Relaxed surfaces of Al5Si6La3ZnO10Th4Ca (R3m)

Miller indices refer to the conventional cell with roughly a = 4.1 Å, c = 113.3 Å. A slab's termination, or an adsorbate's site, needn't be the most stable one. Unless it was free, the lattice is the bulk crystal's, which may come from another functional.

A (0 1 -1 14) slab (20 Al, 4 Ca, 12 La, 40 O, 24 Si, 16 Th and 4 Zn atoms), relaxed in r2SCAN with the first 51 atoms held:
120
Lattice="4.066 0 0 0 41.2493 0 0 0 27.8691" pbc="T T F"
O 2.033 4.057 11.463
O 0 7.42 11.644
O 2.033 10.743 11.808
Al 2.033 16.604 11.794
Si 0 31.443 11.841
La 0 37.45 11.89
Th 2.033 40.761 12.049
Si 2.033 34.941 12.08
Th 0 2.867 12.226
Si 2.033 23.4 12.186
La 2.033 29.286 12.183
Th 2.033 6.228 12.406
Si 0 26.93 12.44
Ca 0 21.173 12.499
Th 0 9.583 12.584
Si 0 15.426 12.562
La 2.033 12.894 12.742
Si 2.033 18.982 12.827
O 0 39.625 12.835
Al 0 33.782 12.857
O 2.033 1.699 12.999
O 0 5.062 13.18
Al 2.033 25.745 13.205
O 2.033 8.416 13.357
O 0 11.827 13.558
Al 0 17.792 13.59
Zn 0 31.166 14.28
O 0 37.144 14.317
O 2.033 40.549 14.516
Al 2.033 23.16 14.641
O 0 2.654 14.693
O 2.033 6.018 14.874
O 0 9.34 15.037
Al 0 15.201 15.024
Si 2.033 30.04 15.07
La 2.033 36.047 15.12
Si 0 33.538 15.31
Th 0 39.358 15.278
Si 0 21.997 15.416
La 0 27.883 15.413
Th 2.033 1.464 15.456
Th 0 4.825 15.636
Ca 2.033 19.77 15.729
Si 2.033 25.527 15.67
Th 2.033 8.18 15.814
Si 2.033 14.024 15.792
La 0 11.491 15.972
Si 0 17.579 16.057
Al 2.033 32.379 16.086
O 2.033 38.222 16.065
O 0 0.296 16.228
O 0 40.064 8.071
O 2.033 2.137 8.207
Zn 0 34.157 8.226
O 0 5.442 8.402
Al 2.033 26.1 8.459
Si 2.033 32.936 8.454
O 2.033 8.779 8.58
Si 0 36.468 8.639
La 2.033 38.975 8.633
O 0 12.066 8.732
Al 0 18.047 8.838
Si 0 24.849 8.843
Th 0 0.922 8.941
La 0 30.867 8.887
Si 2.033 28.444 8.985
Th 2.033 4.229 9.098
Si 2.033 16.776 9.222
Th 0 7.557 9.282
Ca 2.033 22.628 9.253
Si 0 20.397 9.401
Th 2.033 10.884 9.456
La 0 14.169 9.56
Al 2.033 35.342 9.623
O 2.033 41.084 9.702
O 0 3.108 9.873
O 2.033 6.444 10.045
Al 0 27.333 9.959
O 0 9.774 10.22
Al 2.033 19.281 10.35
O 2.033 13.214 10.366
Zn 2.033 32.599 10.985
O 2.033 38.575 11.066
O 0 0.711 11.296
Al 0 24.596 11.364
O 2.033 3.668 16.405
Al 0 24.311 16.503
O 0 7.011 16.571
O 2.033 10.419 16.809
Al 2.033 16.35 16.876
Zn 2.033 29.543 17.509
O 2.033 35.755 17.512
O 0 39.196 17.649
O 2.033 1.284 17.821
Al 0 21.573 17.879
O 0 4.619 17.994
O 2.033 7.9 18.16
Al 2.033 13.665 18.259
La 0 34.776 18.298
Th 2.033 38.059 18.407
Si 0 28.492 18.528
Th 0 0.136 18.582
La 2.033 26.288 18.649
Si 2.033 32.196 18.642
Th 2.033 3.465 18.764
Si 2.033 20.465 18.824
Th 0 6.772 18.923
Al 0 30.911 18.853
Ca 0 18.242 18.994
Si 0 24.032 19.035
O 0 36.905 19.128
La 2.033 9.969 19.229
Si 0 12.552 19.19
O 2.033 40.2 19.282
Si 2.033 16.124 19.414
Al 2.033 22.774 19.411
O 0 2.291 19.46
O 2.033 5.602 19.65
O 0 8.921 19.799
Al 0 14.853 19.792

A (0 1 -1 11) slab (20 Al, 4 Ca, 12 La, 40 O, 24 Si, 16 Th and 4 Zn atoms), relaxed in r2SCAN with the first 48 atoms held:
120
Lattice="4.066 0 0 2.033 39.9772 0 0 0 29.6382" pbc="T T F"
La 4.066 19.301 12.397
Th 2.033 15.988 12.507
Zn 2.033 37.637 12.454
Th 4.066 12.629 12.601
Th 2.033 9.265 12.693
Th 4.066 5.906 12.787
Al 2.033 24.251 12.846
La 2.033 2.593 12.897
Si 4.066 0.107 13.289
O 2.033 18.304 13.297
Si 4.066 36.579 13.333
O 4.066 14.887 13.372
O 2.033 11.53 13.466
Al 4.066 29.686 13.461
O 4.066 8.163 13.558
O 2.033 4.837 13.663
La 2.033 34.457 13.849
Al 4.066 38.993 14.156
Si 2.033 28.59 14.327
Si 4.066 32.129 14.295
Al 2.033 21.785 14.485
Ca 4.066 26.396 14.819
O 2.033 15.944 14.972
O 4.066 12.619 15.078
O 2.033 9.252 15.169
Al 2.033 31.01 15.153
O 2.033 2.485 15.34
O 4.066 5.895 15.264
Si 4.066 20.673 15.346
Si 2.033 24.238 15.323
La 2.033 18.164 15.73
Th 4.066 14.851 15.84
Zn 4.066 36.5 15.786
Th 2.033 11.492 15.934
Th 4.066 8.128 16.026
Th 2.033 4.769 16.12
La 4.066 1.456 16.229
Al 4.066 23.114 16.179
O 4.066 17.166 16.63
Si 4.066 38.947 16.621
O 2.033 13.75 16.704
Si 2.033 35.442 16.665
O 4.066 10.393 16.799
Al 2.033 28.549 16.794
O 2.033 7.026 16.89
O 4.066 3.7 16.995
La 4.066 33.319 17.181
Al 2.033 37.855 17.489
Al 2.033 24.157 7.993
Ca 4.066 28.732 8.277
Si 2.033 26.552 8.392
O 2.033 18.135 8.46
Si 4.066 22.916 8.459
O 4.066 14.849 8.577
O 4.066 8.201 8.747
O 2.033 11.51 8.672
O 2.033 4.875 8.883
La 2.033 20.303 9.106
Th 4.066 17.021 9.277
Th 2.033 13.692 9.379
Al 4.066 25.495 9.446
La 4.066 3.842 9.529
Th 4.066 10.363 9.465
Zn 4.066 38.952 9.526
Th 2.033 7.055 9.577
Si 2.033 1.318 9.734
Si 2.033 37.749 9.882
O 4.066 19.425 9.98
Al 2.033 30.882 9.995
O 2.033 15.973 10.134
O 4.066 12.643 10.228
O 2.033 9.305 10.327
O 4.066 6.029 10.422
La 4.066 35.679 10.423
Al 4.066 0.269 10.812
Si 2.033 33.305 10.756
Al 4.066 22.941 11.025
Si 4.066 29.786 10.981
Ca 2.033 27.565 11.432
O 4.066 17.072 11.621
O 2.033 13.738 11.744
Al 4.066 32.241 11.744
O 4.066 10.38 11.836
O 2.033 7.036 11.939
Si 2.033 21.818 11.942
Si 4.066 25.357 11.933
O 4.066 3.639 11.983
Si 4.066 27.464 17.708
Si 2.033 30.979 17.697
Al 4.066 20.568 17.823
O 4.066 14.77 18.2
O 2.033 11.479 18.299
Ca 2.033 25.235 18.348
O 4.066 8.138 18.399
O 2.033 4.8 18.495
O 4.066 1.362 18.633
Al 4.066 29.816 18.638
Si 4.066 23.067 18.718
Si 2.033 19.505 18.846
Th 2.033 13.709 19.055
La 4.066 16.926 19.094
Zn 2.033 35.178 19.134
Th 2.033 7.062 19.249
Th 4.066 10.395 19.163
Th 4.066 3.734 19.344
Al 2.033 21.857 19.267
La 2.033 0.456 19.506
O 2.033 15.923 19.743
O 2.033 9.276 19.949
O 4.066 12.595 19.87
O 4.066 5.932 20.042
Si 2.033 37.902 20.049
O 2.033 2.64 20.159
Al 4.066 27.182 20.225
Si 4.066 34.205 20.223
Al 4.066 36.629 20.37
La 2.033 31.983 20.604
Si 2.033 26.179 21.243
Si 4.066 29.867 21.18
Al 2.033 28.534 21.547

A (0001) slab (5 Al, 1 Ca, 3 La, 10 O, 6 Si, 4 Th and 1 Zn atoms), relaxed in r2SCAN with the first 21 atoms held:
30
Lattice="4.066 0 0 -2.033 3.5213 0 0 0 51.7898" pbc="T T F"
O 0 0 12.485
O 0 2.348 14.091
Th 0 0 14.852
O 2.033 1.174 15.642
O 0 0 17.237
Th 2.033 1.174 18
O 0 2.348 18.754
O 2.033 1.174 20.447
La 0 2.348 21.1
Si 0 0 23.351
Al 2.033 1.174 24.124
Al 0 0 25.929
Si 2.033 1.174 26.717
Ca 0 2.348 28.596
Si 0 0 30.514
Al 2.033 1.174 31.272
Al 0 0 33.071
Si 2.033 1.174 33.854
La 0 2.348 35.912
Si 0 0 37.754
Zn 2.033 1.174 38.472
O 0 0 7.9
Th 2.033 1.174 8.593
O 0 2.348 9.385
O 2.033 1.174 10.907
Th 0 2.348 11.707
Al 0 0 40.306
Si 2.033 1.174 41.055
La 0 2.348 43.287
O 0 0 43.837

A (01-18) slab (15 Al, 3 Ca, 9 La, 30 O, 18 Si, 12 Th and 3 Zn atoms), relaxed in r2SCAN with the first 45 atoms held:
90
Lattice="4.066 0 0 0 38.9826 0 0 0 29.1871" pbc="T T F"
Si 2.033 0.65 12.242
O 2.033 20.061 12.222
Si 0 24.805 12.19
O 0 16.758 12.612
La 2.033 22.338 12.787
Al 0 27.308 12.812
Al 2.033 3.125 12.857
La 0 37.562 12.938
O 2.033 13.411 12.991
Al 2.033 32.776 12.959
Th 0 19.046 13.18
O 0 10.074 13.372
Th 2.033 15.708 13.561
Si 2.033 35.282 13.581
O 2.033 6.683 13.74
O 0 21.421 13.769
Th 0 12.364 13.94
Si 0 31.758 13.916
O 2.033 18.024 14.135
Th 2.033 9.026 14.321
O 0 14.687 14.517
Al 0 34.24 14.532
Ca 2.033 29.614 14.593
Zn 2.033 0.781 14.694
La 0 5.734 14.713
Al 0 24.991 14.655
O 2.033 11.34 14.895
Si 2.033 3.291 15.316
O 0 8.036 15.285
Si 0 27.507 15.28
O 0 19.213 15.64
Si 2.033 23.957 15.608
Si 0 38.785 15.66
O 2.033 15.91 16.029
La 0 21.49 16.205
Al 2.033 26.46 16.229
Al 0 2.277 16.274
O 0 12.563 16.408
Al 0 31.928 16.377
La 2.033 36.714 16.355
Th 2.033 18.198 16.597
O 2.033 9.226 16.789
Th 0 14.86 16.978
Si 0 34.434 16.999
O 0 5.835 17.157
Al 0 26.822 8.098
Si 0 29.219 8.293
Si 2.033 25.521 8.603
O 0 20.836 8.969
Al 2.033 28.192 9.336
O 2.033 17.568 9.374
La 0 23.06 9.425
O 0 14.245 9.752
Th 2.033 19.813 9.881
O 2.033 10.948 10.113
Th 0 16.504 10.259
O 2.033 22.237 10.396
O 0 7.639 10.542
Th 2.033 13.186 10.629
O 0 18.829 10.815
Th 0 9.886 11.022
Al 2.033 25.824 11.111
Ca 0 30.347 11.069
O 2.033 15.511 11.199
La 2.033 6.664 11.263
O 0 12.191 11.589
Zn 0 1.779 11.678
Si 0 4.135 11.685
Si 2.033 28.319 11.844
O 2.033 8.924 11.968
O 2.033 20.528 16.981
Th 2.033 11.547 17.302
Si 2.033 30.917 17.345
O 0 17.143 17.495
Th 0 8.241 17.669
O 2.033 13.822 17.843
Ca 0 28.864 18.035
La 2.033 4.991 18.085
Al 2.033 33.362 18.072
O 0 10.496 18.19
Zn 0 38.693 18.155
O 2.033 7.205 18.582
Si 0 2.482 18.83
Al 2.033 1.248 19.252
Si 2.033 37.787 19.324
Al 2.033 30.795 19.862
La 0 35.616 19.863
Si 2.033 33.493 20.609
Si 0 29.806 20.88
Al 0 32.188 21.056
